Relaxed crystal structures

Sr7Au5 (C2/m), relaxed in r2SCAN:
{"group": "C2/m", "cell": {"a": 15.1, "b": 4.281, "c": 25.315, "beta": 97.55}, "sites": [["Sr", "4i", 0.2424, 0, 0.0647], ["Sr", "4i", 0.9841, 0, 0.0757], ["Sr", "4i", 0.5898, 0, 0.7829], ["Sr", "4i", 0.3309, 0, 0.7942], ["Sr", "4i", 0.3633, 0, 0.6423], ["Sr", "4i", 0.0992, 0, 0.6491], ["Sr", "4i", 0.1323, 0, 0.4962], ["Au", "4i", 0.6003, 0, 0.0124], ["Au", "4i", 0.9471, 0, 0.7333], ["Au", "4i", 0.7469, 0, 0.7062], ["Au", "4i", 0.7158, 0, 0.5869], ["Au", "4i", 0.516, 0, 0.5588]]}

Sr2Au3Ge5 (Ibam), relaxed in r2SCAN:
{"group": "Ibam", "cell": {"a": 10.604, "b": 12.72, "c": 6.413}, "sites": [["Sr", "8j", 0.2451, 0.3782, 0], ["Au", "4a", 0, 0, 0.25], ["Au", "8j", 0.127, 0.6318, 0], ["Ge", "4b", 0.5, 0, 0.25], ["Ge", "8g", 0, 0.2429, 0.25], ["Ge", "8j", 0.1339, 0.1227, 0]]}

Ba3Ge5 (Cmcm), relaxed in LDA:
{"group": "Cmcm", "cell": {"a": 10.085, "b": 8.395, "c": 10.146}, "sites": [["Ba", "4c", 0, 0.1535, 0.25], ["Ba", "8e", 0.2887, 0, 0], ["Ge", "4c", 0, 0.5636, 0.25], ["Ge", "8f", 0, 0.2035, 0.5713], ["Ge", "8g", 0.1815, 0.7845, 0.25]]}

Ba8Au5 (C2/m), relaxed in r2SCAN:
{"group": "C2/m", "cell": {"a": 15.267, "b": 9.492, "c": 11.201, "beta": 132.64}, "sites": [["Ba", "4i", 0.0303, 0, 0.3267], ["Ba", "4i", 0.468, 0, 0.667], ["Ba", "8j", 0.2123, 0.2449, 0.1651], ["Au", "2a", 0, 0, 0], ["Au", "4h", 0, 0.2509, 0.5], ["Au", "4i", 0.2546, 0, -0.0001]]}

Ba8Au5 (C2/m), relaxed in r2SCAN:
{"group": "C2/m", "cell": {"a": 15.973, "b": 4.383, "c": 30.731, "beta": 95.92}, "sites": [["Ba", "4i", 0.5969, 0, 0.184], ["Ba", "4i", 0.8555, 0, 0.191], ["Ba", "4i", 0.7795, 0, 0.0619], ["Ba", "4i", 0.0394, 0, 0.0647], ["Ba", "4i", 0.0517, 0, 0.4339], ["Ba", "4i", 0.495, 0, 0.3169], ["Ba", "4i", 0.3082, 0, 0.4388], ["Ba", "4i", 0.238, 0, 0.3115], ["Au", "4i", 0.218, 0, 0.1378], ["Au", "4i", 0.4176, 0, 0.1168], ["Au", "4i", 0.4015, 0, 0.0115], ["Au", "4i", 0.6713, 0, 0.3851], ["Au", "4i", 0.8749, 0, 0.3652]]}
